Relaxed structures from a DFT study of a Si vacancy near the interface of SiO2 on the polar faces of 4H-SiC

They can include metastable forms and reference structures, such as a clean host or a free molecule. Learned potentials proposed many of the starting structures, and made any amorphous part.

A periodic cell (C91H8O63Si119, charge +1, net moment 1 μB), relaxed in r2SCAN:
281
Lattice="11.0972 0 0 -0.4268 11.089 0 -0.8096 0.6209 25.9901" pbc="T T T"
C 4.115 4.659 0.526
C 3.187 7.614 0.622
C 7.972 1.033 0.724
C 4.942 1.644 0.66
C 1.005 5.272 0.697
C 10.828 0.059 0.792
C 1.904 2.361 0.754
C 10.035 3.018 0.783
C 7.098 3.93 0.785
C 6.353 6.978 0.842
C 0.122 8.215 0.78
C 8.159 8.832 0.844
C 5.281 9.837 0.787
C 2.302 10.54 0.753
O 9.377 5.814 0.945
Si 3.642 2.904 1.249
Si 2.769 5.843 1.17
Si 5.801 5.161 1.339
Si 1.868 8.792 1.332
Si 6.984 10.348 1.302
Si 1.453 0.64 1.389
Si 6.609 2.193 1.354
Si 0.627 3.557 1.371
Si 8.81 4.307 1.394
Si -0.25 6.487 1.383
Si 4.851 8.131 1.367
Si 9.947 9.438 1.417
Si 4.01 11.058 1.374
Si 9.641 1.346 1.502
C 7.518 7.653 1.535
C 7.812 7.371 3
C 2.736 5.847 3.119
C 6.587 2.165 3.233
C 3.612 2.904 3.168
C 8.732 4.36 3.25
C 5.71 5.116 3.204
C -0.253 6.564 3.239
C 4.847 8.089 3.225
C 1.879 8.804 3.217
C 7.012 10.338 3.197
C 4.017 11.044 3.245
C 1.459 0.67 3.261
C 9.591 1.394 3.33
C 0.614 3.61 3.25
C 9.989 9.531 3.268
Si 2.33 4.129 3.824
Si 7.418 5.613 3.791
Si 4.424 6.348 3.83
Si 1.468 7.072 3.836
Si 9.555 7.815 3.823
Si 6.538 8.619 3.833
Si 6.147 0.453 3.873
Si 3.169 1.187 3.867
Si 0.202 1.901 3.922
Si 8.288 2.642 3.896
Si 5.298 3.39 3.852
Si 10.438 4.843 3.888
Si 3.571 9.32 3.873
Si 0.608 10.032 3.885
Si 8.714 10.766 3.907
C 5.304 3.389 5.742
C 2.333 4.131 5.73
C 7.436 5.624 5.693
C 4.437 6.352 5.722
C 1.472 7.078 5.73
C 9.553 7.805 5.717
C 6.581 8.57 5.716
C 6.155 0.427 5.755
C 3.171 1.181 5.761
C 0.19 1.903 5.791
C 8.285 2.641 5.767
C 10.436 4.853 5.758
C 3.589 9.312 5.758
C 0.608 10.034 5.77
C 8.71 10.764 5.776
Si 5.722 5.124 6.349
Si 1.469 0.674 6.41
Si 9.569 1.406 6.392
Si 6.575 2.148 6.387
Si 3.602 2.901 6.393
Si 0.63 3.634 6.384
Si 8.717 4.375 6.359
Si 2.744 5.85 6.382
Si -0.236 6.583 6.357
Si 7.853 7.334 6.354
Si 4.866 8.073 6.37
Si 1.89 8.801 6.393
Si 9.994 9.533 6.387
Si 7.004 10.29 6.397
Si 4.021 11.035 6.4
C 8.718 4.37 8.234
C 5.722 5.122 8.23
C -0.227 6.593 8.232
C 7.852 7.341 8.225
C 1.469 0.677 8.292
C 9.567 1.399 8.257
C 6.572 2.135 8.261
C 3.604 2.894 8.285
C 0.634 3.637 8.256
C 2.748 5.851 8.274
C 4.879 8.073 8.259
C 1.896 8.803 8.277
C 10 9.538 8.269
C 7.004 10.286 8.282
C 4.024 11.029 8.288
Si 6.985 3.868 8.839
Si 9.152 6.123 8.826
Si 7.865 0.926 8.921
Si 4.873 1.661 8.947
Si 1.9 2.41 8.931
Si 10.028 3.116 8.852
Si 4.026 4.618 8.917
Si 1.041 5.356 8.911
Si 6.156 6.84 8.889
Si 3.179 7.574 8.92
Si 0.187 8.308 8.903
Si 8.288 9.053 8.905
Si 5.299 9.792 8.928
Si 2.322 10.53 8.923
Si -0.674 11.272 8.911
C 10.043 3.103 10.712
C 6.978 3.857 10.688
C 9.155 6.127 10.673
C 7.871 0.928 10.827
C 1.9 2.417 10.833
C 4.032 4.618 10.822
C 1.044 5.352 10.819
C 6.16 6.838 10.783
C 3.187 7.575 10.823
C 0.186 8.302 10.791
C 8.29 9.052 10.797
C 5.303 9.791 10.828
C 2.321 10.531 10.808
C -0.675 11.28 10.8
C 4.873 1.658 10.87
Si 8.725 4.363 11.112
Si 1.465 0.682 11.419
Si 5.765 5.1 11.397
Si -0.264 6.569 11.405
Si 7.876 7.306 11.396
Si 1.89 8.806 11.429
Si 10.007 9.549 11.406
Si 7.015 10.285 11.45
Si 9.58 1.432 11.461
Si 6.6 2.171 11.458
Si 3.595 2.91 11.507
Si 0.596 3.63 11.465
Si 2.758 5.851 11.463
Si 4.896 8.067 11.472
Si 4.016 11.005 11.489
C 8.734 4.345 12.835
C 1.472 0.683 13.274
C 5.811 5.086 13.276
C -0.289 6.54 13.305
C 7.897 7.276 13.291
C 1.875 8.802 13.303
C 10.013 9.564 13.274
C 7.018 10.284 13.337
C 9.58 1.458 13.44
C 6.616 2.182 13.388
C 0.56 3.632 13.419
C 2.779 5.864 13.368
C 4.916 8.059 13.413
C 4.018 10.986 13.411
C 3.579 2.928 13.466
Si 7.632 5.444 13.811
Si 8.351 2.885 13.894
Si 10.191 4.799 13.865
Si 4.551 6.303 13.936
Si 1.416 7.078 13.91
Si 9.592 7.82 13.859
Si 0.616 10.051 13.899
Si 8.726 10.781 13.946
Si 6.169 0.433 13.976
Si 3.161 1.154 13.97
Si 0.222 1.879 14.008
Si 5.345 3.417 13.972
Si 6.66 8.531 13.977
Si 3.554 9.22 14.046
Si 2.244 4.2 14.056
C 8.713 4.412 15.161
H 1.256 7.149 15.357
O 9.537 7.949 15.489
O 0.675 10.219 15.545
O 6.076 0.441 15.593
O 2.96 1.039 15.601
O 5.514 3.625 15.603
O 4.796 6.165 15.564
O 6.989 8.566 15.61
O 8.733 10.522 15.578
O 0.427 1.664 15.668
O 1.997 4.48 15.674
O 3.334 8.94 15.663
Si 8.487 9.009 16.149
Si 1.537 0.553 16.233
H 8.693 4.451 16.247
Si 5.194 4.915 16.533
H 10.399 1.724 17.138
Si 2.407 5.13 17.114
O 2.445 6.747 17.108
Si 3.091 8.24 17.125
Si 6.239 0.728 17.16
O 7.457 1.769 17.359
O 3.89 4.568 17.422
O 6.29 5.277 17.66
O 8.766 8.947 17.715
O 4.896 1.415 17.767
O 4.556 8.163 17.796
O 1.242 11.511 17.832
O 6.107 10.379 17.863
O 10.02 1.496 17.999
O 2.109 9.108 18.078
O 1.518 4.571 18.348
Si 8.615 2.132 18.427
O 8.743 3.754 18.55
Si 5.599 9.047 18.641
O 8.974 6.47 18.728
Si 1.499 10.333 18.943
Si 8.412 7.978 18.956
O 6.799 8.051 19.067
Si 4.576 2.196 19.155
O 3.009 2.568 19.273
Si 5.899 5.027 19.256
O 5.505 3.47 19.408
Si 8.719 5.063 19.508
O 0.077 10.04 19.645
Si 1.91 3.676 19.656
H 4.847 5.92 19.733
O 8.173 1.436 19.83
O 4.874 9.549 19.983
O 7.239 5.217 20.149
O 0.551 2.986 20.211
O 2.525 10.667 20.178
O 4.991 1.162 20.323
O 9.078 8.588 20.288
O 9.814 4.854 20.675
Si 4.08 10.757 20.675
Si -0.97 9.691 20.82
O 2.499 4.597 20.888
Si 8.7 1.15 21.324
Si -0.485 3.594 21.311
O 9.283 10.966 21.369
O 1.18 6.689 21.724
O 9.562 2.46 21.767
O -0.143 9.024 22.053
Si 1.724 5.222 22.169
O 4.544 10.638 22.232
O 7.393 0.894 22.288
O 0.46 4.222 22.502
Si 0.306 7.631 22.707
O 10.083 6.768 23.123
Si 5.647 11.457 23.099
O 2.614 5.484 23.511
O 5.24 1.474 23.914
O 1.255 7.903 24.008
O 8.847 4.449 24.098
O 9.762 1.987 24.342
O 4.21 3.693 24.256
O 2.429 10.127 24.344
O 6.16 10.51 24.316
O 2.626 1.595 24.383
Si 9.616 5.908 24.416
O 6.854 8.097 24.362
O 4.061 8.232 24.373
O -0.004 11.202 24.35
O 5.134 6.006 24.451
O 8.703 10.302 24.506
Si 3.73 5.162 24.638
Si 4.096 2.19 24.766
Si 2.513 8.569 24.763
Si 5.428 7.525 24.915
Si 7.31 9.573 24.921
Si 1.507 11.316 24.898
Si 9.639 11.594 24.932
Si 8.81 3.112 25.041
O 7.44 2.135 25.329
O -0.051 5.673 25.258
H 1.015 2.995 25.649
H 6.295 4.528 25.682
H -0.698 8.847 25.674
H 4.439 10.471 25.686

A periodic cell (C91H8O63Si119, charge -1, net moment 3 μB), relaxed in r2SCAN:
281
Lattice="11.0972 0 0 -0.4268 11.089 0 -0.8096 0.6209 25.9901" pbc="T T T"
C 4.136 4.666 0.51
C 3.203 7.639 0.631
C 7.975 1.058 0.74
C 4.953 1.653 0.654
C 1.086 5.254 0.696
C 2.326 10.57 0.75
C 10.842 0.081 0.78
C 1.921 2.373 0.758
C 10.062 3.015 0.813
C 7.089 3.926 0.79
C 6.326 6.978 0.814
C 0.203 8.301 0.765
C 8.192 8.888 0.817
C 5.303 9.844 0.79
Si 3.658 2.917 1.241
Si 2.818 5.861 1.174
Si -0.207 6.536 1.18
Si 5.817 5.186 1.326
Si 1.907 8.829 1.332
Si 7.024 10.338 1.293
Si 1.463 0.657 1.386
Si 6.615 2.198 1.36
Si 0.648 3.565 1.392
Si 8.797 4.252 1.449
Si 4.893 8.119 1.358
Si 9.962 9.452 1.392
Si 4.035 11.065 1.369
Si 9.65 1.345 1.512
C 7.55 7.647 1.513
C 7.811 7.375 3.034
C 2.749 5.85 3.113
C -0.293 6.553 3.108
C 6.585 2.161 3.238
C 3.619 2.911 3.164
C 5.719 5.125 3.199
C 4.857 8.094 3.226
C 1.889 8.809 3.212
C 7.019 10.333 3.199
C 4.02 11.049 3.242
C 1.463 0.671 3.26
C 9.593 1.39 3.341
C 0.62 3.61 3.258
C 8.717 4.34 3.295
C 9.992 9.53 3.253
Si 5.306 3.398 3.843
Si 2.333 4.134 3.818
Si 10.432 4.851 3.849
Si 7.427 5.63 3.793
Si 4.435 6.359 3.817
Si 1.448 7.064 3.774
Si 9.539 7.797 3.779
Si 6.565 8.595 3.824
Si 6.154 0.442 3.865
Si 3.174 1.189 3.858
Si 0.203 1.899 3.916
Si 8.281 2.626 3.906
Si 3.584 9.317 3.863
Si 0.608 10.027 3.871
Si 8.713 10.755 3.898
C 5.298 3.385 5.741
C 2.33 4.125 5.726
C 10.43 4.855 5.737
C 7.428 5.619 5.7
C 4.431 6.349 5.719
C 1.453 7.071 5.691
C 9.551 7.796 5.696
C 6.571 8.57 5.724
C 6.149 0.422 5.755
C 3.167 1.175 5.759
C 0.185 1.898 5.791
C 8.278 2.627 5.779
C 3.582 9.305 5.754
C 0.602 10.031 5.762
C 8.706 10.754 5.775
Si 8.71 4.372 6.344
Si 5.718 5.121 6.341
Si -0.244 6.582 6.337
Si 7.846 7.334 6.339
Si 1.465 0.669 6.398
Si 9.563 1.396 6.387
Si 6.568 2.142 6.383
Si 3.598 2.897 6.382
Si 0.624 3.635 6.366
Si 2.733 5.851 6.356
Si 4.865 8.074 6.363
Si 1.88 8.794 6.367
Si 9.99 9.521 6.369
Si 6.994 10.282 6.391
Si 4.016 11.027 6.389
C 0.628 3.637 8.248
C 8.715 4.371 8.232
C 5.716 5.125 8.23
C -0.233 6.593 8.223
C 7.85 7.343 8.223
C 1.463 0.676 8.289
C 9.562 1.399 8.259
C 6.565 2.135 8.265
C 3.599 2.897 8.284
C 2.739 5.855 8.262
C 4.872 8.075 8.26
C 1.89 8.8 8.267
C 9.995 9.537 8.263
C 6.999 10.288 8.284
C 4.018 11.03 8.287
Si 10.023 3.119 8.842
Si 6.98 3.871 8.827
Si 9.148 6.124 8.816
Si 7.86 0.926 8.915
Si 4.867 1.661 8.939
Si 1.894 2.411 8.918
Si 4.019 4.625 8.904
Si 1.034 5.358 8.892
Si 6.151 6.844 8.879
Si 3.174 7.575 8.907
Si 0.182 8.309 8.887
Si 8.283 9.056 8.896
Si 5.294 9.794 8.916
Si 2.316 10.529 8.909
Si -0.68 11.271 8.9
C 10.037 3.111 10.708
C 6.975 3.865 10.685
C 9.15 6.133 10.671
C 7.866 0.936 10.829
C 1.895 2.423 10.828
C 4.026 4.626 10.818
C 1.039 5.358 10.811
C 6.157 6.845 10.782
C 3.181 7.582 10.819
C 0.182 8.309 10.785
C 8.285 9.06 10.795
C 5.298 9.798 10.826
C 2.315 10.537 10.804
C -0.679 11.284 10.796
C 4.868 1.664 10.869
Si 8.721 4.369 11.106
Si 1.459 0.688 11.409
Si 6.593 2.179 11.449
Si 5.759 5.106 11.388
Si 2.752 5.857 11.449
Si -0.271 6.575 11.394
Si 7.872 7.313 11.388
Si 1.885 8.811 11.417
Si 10.002 9.554 11.396
Si 7.01 10.292 11.442
Si 9.578 1.438 11.451
Si 3.59 2.915 11.496
Si 0.59 3.635 11.453
Si 4.89 8.072 11.461
Si 4.01 11.011 11.479
C 8.725 4.349 12.834
C 1.465 0.685 13.273
C 5.802 5.088 13.274
C -0.297 6.543 13.299
C 7.888 7.28 13.29
C 1.866 8.804 13.299
C 10.005 9.568 13.272
C 7.009 10.288 13.338
C 9.572 1.462 13.437
C 6.607 2.187 13.387
C 0.553 3.635 13.415
C 2.769 5.867 13.363
C 4.907 8.062 13.412
C 4.009 10.989 13.409
C 3.569 2.929 13.467
Si 7.622 5.449 13.809
Si 9.585 7.823 13.849
Si 8.343 2.886 13.893
Si 10.184 4.804 13.859
Si 4.541 6.306 13.924
Si 1.406 7.08 13.899
Si 0.606 10.052 13.892
Si 8.718 10.787 13.937
Si 6.159 0.439 13.97
Si 3.151 1.156 13.966
Si 0.213 1.883 13.997
Si 5.335 3.421 13.962
Si 2.235 4.203 14.045
Si 6.651 8.534 13.97
Si 3.546 9.224 14.035
C 8.706 4.415 15.16
H 1.249 7.151 15.348
O 9.529 7.952 15.485
O 0.663 10.217 15.543
O 6.055 0.458 15.592
O 2.947 1.038 15.604
O 5.496 3.626 15.601
O 4.773 6.167 15.561
O 6.979 8.572 15.61
O 8.726 10.526 15.575
O 0.415 1.665 15.666
O 1.993 4.483 15.671
O 3.321 8.948 15.66
Si 8.479 9.013 16.138
Si 1.521 0.552 16.228
H 8.687 4.455 16.246
Si 5.178 4.918 16.523
H 10.365 1.726 17.105
Si 2.395 5.135 17.105
O 2.437 6.753 17.111
Si 3.078 8.248 17.116
Si 6.207 0.754 17.156
O 7.42 1.8 17.362
O 3.877 4.575 17.425
O 6.272 5.283 17.656
O 8.757 8.954 17.708
O 4.862 1.441 17.766
O 4.541 8.179 17.793
O 1.216 11.506 17.834
O 6.079 10.407 17.865
O 9.99 1.51 17.971
O 2.095 9.109 18.078
O 1.496 4.584 18.337
Si 8.591 2.146 18.422
O 8.729 3.767 18.565
Si 5.58 9.069 18.638
O 8.953 6.48 18.732
Si 1.483 10.332 18.948
Si 8.396 7.992 18.952
O 6.782 8.072 19.056
Si 4.545 2.215 19.16
Si 5.875 5.041 19.249
O 2.982 2.605 19.3
O 5.483 3.485 19.412
Si 8.697 5.077 19.52
Si 1.871 3.711 19.665
H 4.823 5.936 19.721
O 0.074 10.019 19.669
O 8.155 1.438 19.815
O 4.856 9.563 19.981
O 7.212 5.235 20.146
O 0.51 3.011 20.205
O 2.513 10.678 20.174
O 4.968 1.174 20.315
O 9.055 8.598 20.286
O 9.783 4.874 20.695
Si 4.066 10.77 20.685
Si -0.99 9.69 20.841
O 2.423 4.66 20.888
Si 8.671 1.154 21.317
Si -0.519 3.604 21.325
O 9.272 10.984 21.344
O 9.518 2.474 21.755
O 1.017 6.671 21.802
O -0.211 9.021 22.096
Si 1.663 5.236 22.21
O 4.53 10.652 22.232
O 7.365 0.896 22.259
O 0.424 4.198 22.525
Si 0.221 7.651 22.818
Si 5.64 11.461 23.115
O 9.982 6.882 23.362
O 2.605 5.496 23.499
O 5.245 1.498 23.899
O 1.247 7.921 24.043
O 4.2 3.705 24.228
O 8.826 4.581 24.236
O 9.757 2.061 24.339
O 6.843 8.127 24.341
O 2.411 10.139 24.329
O 6.17 10.519 24.306
O 0 11.274 24.335
O 2.643 1.608 24.365
O 5.131 6.021 24.39
O 4.053 8.239 24.356
O 8.701 10.374 24.447
Si 3.738 5.177 24.631
Si 9.709 5.923 24.635
Si 4.104 2.209 24.771
Si 2.523 8.591 24.789
Si 5.43 7.529 24.915
Si 7.34 9.591 24.926
Si 1.511 11.341 24.902
Si 9.635 11.651 24.923
Si 8.806 3.161 25.087
O 7.443 2.183 25.332
O 0.097 5.545 25.252
H 1.019 3.017 25.655
H 6.309 4.538 25.688
H -0.62 8.983 25.662
H 4.462 10.474 25.689
O 9.033 6.794 25.856

A periodic cell (C91H8O63Si119, charge -2, net moment 2 μB), relaxed in r2SCAN:
281
Lattice="11.0972 0 0 -0.4268 11.089 0 -0.8096 0.6209 25.9901" pbc="T T T"
C 4.112 4.671 0.523
C 3.164 7.629 0.636
C 7.963 1.065 0.74
C 4.959 1.665 0.667
C 1.015 5.24 0.669
C 10.823 0.075 0.796
C 1.915 2.357 0.772
C 10.051 3.023 0.816
C 7.143 3.987 0.813
C 6.3 6.987 0.828
C 0.117 8.226 0.806
C 8.168 8.892 0.829
C 5.28 9.846 0.794
C 2.298 10.544 0.761
Si 10.614 6.379 1.132
Si 3.647 2.916 1.248
Si 2.744 5.856 1.17
Si 5.816 5.193 1.331
Si 1.832 8.784 1.34
Si 7.004 10.344 1.292
Si 1.447 0.644 1.392
Si 6.641 2.244 1.36
Si 0.632 3.559 1.38
Si 8.903 4.448 1.449
Si 4.861 8.121 1.36
Si 9.943 9.434 1.406
Si 4.015 11.065 1.373
Si 9.634 1.364 1.51
C 7.542 7.639 1.524
C 2.729 5.853 3.118
C 7.799 7.382 3.053
C 6.582 2.176 3.242
C 3.61 2.914 3.172
C 5.71 5.132 3.208
C -0.284 6.556 3.174
C 4.84 8.098 3.23
C 1.87 8.81 3.224
C 7.004 10.342 3.202
C 4.009 11.052 3.248
C 1.45 0.673 3.268
C 9.582 1.396 3.343
C 0.608 3.617 3.262
C 8.719 4.353 3.312
C 9.974 9.53 3.27
Si 5.298 3.407 3.847
Si 2.321 4.139 3.818
Si 7.428 5.632 3.802
Si 4.418 6.361 3.822
Si 1.419 7.065 3.785
Si 9.545 7.787 3.798
Si 6.556 8.599 3.825
Si 6.146 0.456 3.863
Si 3.163 1.194 3.86
Si 0.191 1.908 3.921
Si 8.282 2.65 3.902
Si 10.427 4.87 3.878
Si 3.565 9.319 3.864
Si 0.591 10.028 3.876
Si 8.703 10.762 3.902
C 5.296 3.396 5.747
C 2.324 4.135 5.732
C 7.423 5.63 5.713
C 4.426 6.358 5.725
C 1.455 7.08 5.712
C 9.543 7.806 5.718
C 6.564 8.581 5.73
C 6.144 0.434 5.756
C 3.162 1.186 5.762
C 0.179 1.907 5.797
C 8.275 2.638 5.783
C 10.43 4.858 5.765
C 3.577 9.316 5.757
C 0.596 10.038 5.771
C 8.699 10.767 5.781
Si 5.714 5.133 6.349
Si -0.247 6.588 6.348
Si 1.458 0.677 6.402
Si 9.557 1.407 6.393
Si 6.567 2.152 6.386
Si 3.594 2.908 6.386
Si 0.619 3.642 6.38
Si 8.708 4.38 6.351
Si 2.729 5.86 6.366
Si 7.841 7.344 6.351
Si 4.859 8.081 6.366
Si 1.877 8.799 6.374
Si 9.981 9.53 6.376
Si 6.99 10.293 6.393
Si 4.013 11.037 6.389
C 8.709 4.375 8.237
C 5.713 5.128 8.239
C -0.236 6.598 8.236
C 7.844 7.347 8.234
C 1.462 0.681 8.292
C 9.559 1.405 8.266
C 6.562 2.141 8.269
C 3.595 2.901 8.285
C 0.624 3.641 8.261
C 2.737 5.858 8.27
C 4.867 8.079 8.265
C 1.887 8.806 8.271
C 9.99 9.543 8.268
C 6.994 10.294 8.287
C 4.015 11.034 8.286
Si 6.98 3.876 8.844
Si 9.143 6.125 8.83
Si 7.857 0.932 8.923
Si 4.863 1.665 8.943
Si 1.892 2.414 8.926
Si 10.016 3.127 8.857
Si 4.015 4.627 8.911
Si 1.031 5.362 8.907
Si 6.148 6.847 8.889
Si 3.168 7.579 8.912
Si 0.178 8.314 8.896
Si 8.278 9.06 8.901
Si 5.29 9.798 8.922
Si 2.312 10.533 8.915
Si -0.682 11.274 8.906
C 10.031 3.116 10.723
C 6.976 3.866 10.699
C 9.146 6.128 10.683
C 7.865 0.938 10.835
C 1.895 2.423 10.829
C 4.022 4.627 10.818
C 1.035 5.358 10.821
C 6.154 6.844 10.79
C 3.178 7.582 10.823
C 0.181 8.311 10.787
C 8.281 9.063 10.794
C 5.296 9.798 10.83
C 2.314 10.536 10.807
C -0.68 11.284 10.796
C 4.866 1.661 10.867
Si 8.717 4.371 11.145
Si 1.457 0.689 11.412
Si 5.758 5.101 11.402
Si -0.279 6.577 11.407
Si 7.876 7.313 11.399
Si 1.881 8.812 11.422
Si 10 9.554 11.399
Si 7.01 10.294 11.444
Si 9.581 1.443 11.463
Si 6.589 2.186 11.463
Si 3.591 2.915 11.498
Si 0.584 3.632 11.467
Si 2.747 5.855 11.453
Si 4.889 8.071 11.466
Si 4.008 11.012 11.481
C 8.721 4.352 12.875
C 1.469 0.683 13.274
C 5.797 5.087 13.278
C -0.298 6.547 13.304
C 7.891 7.287 13.29
C 1.867 8.803 13.304
C 10.006 9.574 13.274
C 7.011 10.289 13.339
C 9.578 1.462 13.434
C 6.604 2.186 13.393
C 0.555 3.634 13.418
C 2.768 5.867 13.366
C 4.908 8.062 13.415
C 4.012 10.989 13.411
C 3.568 2.929 13.464
Si 9.585 7.827 13.84
Si 8.344 2.879 13.938
Si 10.191 4.808 13.901
Si 7.614 5.46 13.857
Si 4.54 6.303 13.928
Si 1.402 7.077 13.904
Si 0.607 10.053 13.891
Si 8.722 10.793 13.939
Si 6.164 0.441 13.97
Si 3.153 1.158 13.962
Si 0.215 1.883 13.991
Si 5.333 3.421 13.954
Si 2.236 4.199 14.044
Si 6.655 8.533 13.971
Si 3.548 9.223 14.035
C 8.715 4.417 15.2
H 1.249 7.147 15.353
O 9.533 7.958 15.48
O 0.671 10.216 15.545
O 6.063 0.435 15.594
O 2.954 1.039 15.6
O 5.482 3.622 15.601
O 4.756 6.169 15.569
O 6.978 8.577 15.612
O 8.728 10.528 15.578
O 0.419 1.662 15.666
O 2.023 4.469 15.676
O 3.329 8.947 15.665
Si 8.482 9.012 16.132
Si 1.528 0.554 16.223
H 8.701 4.457 16.287
Si 5.186 4.919 16.519
H 10.37 1.712 17.089
Si 2.41 5.131 17.106
O 2.434 6.75 17.118
Si 3.085 8.241 17.116
Si 6.223 0.73 17.153
O 7.433 1.774 17.373
O 3.894 4.587 17.443
O 6.286 5.278 17.651
O 8.757 8.948 17.705
O 4.877 1.417 17.759
O 4.548 8.163 17.797
O 1.236 11.507 17.828
O 6.091 10.387 17.871
O 10.01 1.502 17.964
O 2.109 9.107 18.082
O 1.512 4.571 18.335
Si 8.61 2.13 18.42
O 8.736 3.752 18.552
Si 5.587 9.051 18.642
O 8.963 6.472 18.725
Si 8.405 7.983 18.946
Si 1.498 10.335 18.944
Si 4.566 2.196 19.147
O 6.791 8.056 19.063
Si 5.891 5.026 19.242
O 3 2.571 19.267
O 5.498 3.468 19.4
Si 8.713 5.063 19.506
Si 1.902 3.683 19.648
H 4.845 5.92 19.727
O 0.081 10.033 19.651
O 8.189 1.43 19.823
O 4.862 9.547 19.985
O 7.229 5.216 20.139
O 0.541 2.99 20.193
O 2.526 10.674 20.177
O 4.988 1.162 20.31
O 9.07 8.594 20.274
O 9.811 4.856 20.665
Si 4.081 10.761 20.688
Si -0.971 9.683 20.829
O 2.495 4.606 20.869
Si 8.7 1.149 21.328
Si -0.484 3.598 21.309
O 9.289 10.968 21.355
O 1.175 6.69 21.71
O 9.562 2.464 21.753
O -0.161 8.997 22.052
Si 1.733 5.23 22.168
O 4.555 10.65 22.233
O 7.384 0.901 22.264
O 0.473 4.216 22.482
Si 0.298 7.608 22.725
O 10.101 6.715 23.128
Si 5.655 11.471 23.123
O 2.631 5.487 23.484
O 5.238 1.508 23.886
O 1.247 7.884 24.009
O 4.192 3.701 24.246
O 8.854 4.541 24.176
O 9.741 2.042 24.349
O 6.795 8.149 24.333
O 2.377 10.119 24.331
O 6.176 10.547 24.328
O -0.013 11.274 24.341
O 2.648 1.587 24.387
O 5.123 6.02 24.404
O 4.024 8.228 24.372
Si 9.76 5.905 24.49
O 8.694 10.361 24.455
Si 3.733 5.175 24.645
Si 4.105 2.204 24.785
Si 2.489 8.571 24.793
Si 5.407 7.532 24.929
Si 7.332 9.586 24.939
Si 1.494 11.327 24.917
Si 9.622 11.639 24.939
Si 8.808 3.169 25.09
O 0.095 5.502 25.219
O 7.43 2.195 25.333
O 9.083 6.94 25.509
H 1.012 3.004 25.668
H 6.351 4.603 25.71
H -0.703 8.926 25.703
H 4.439 10.473 25.693
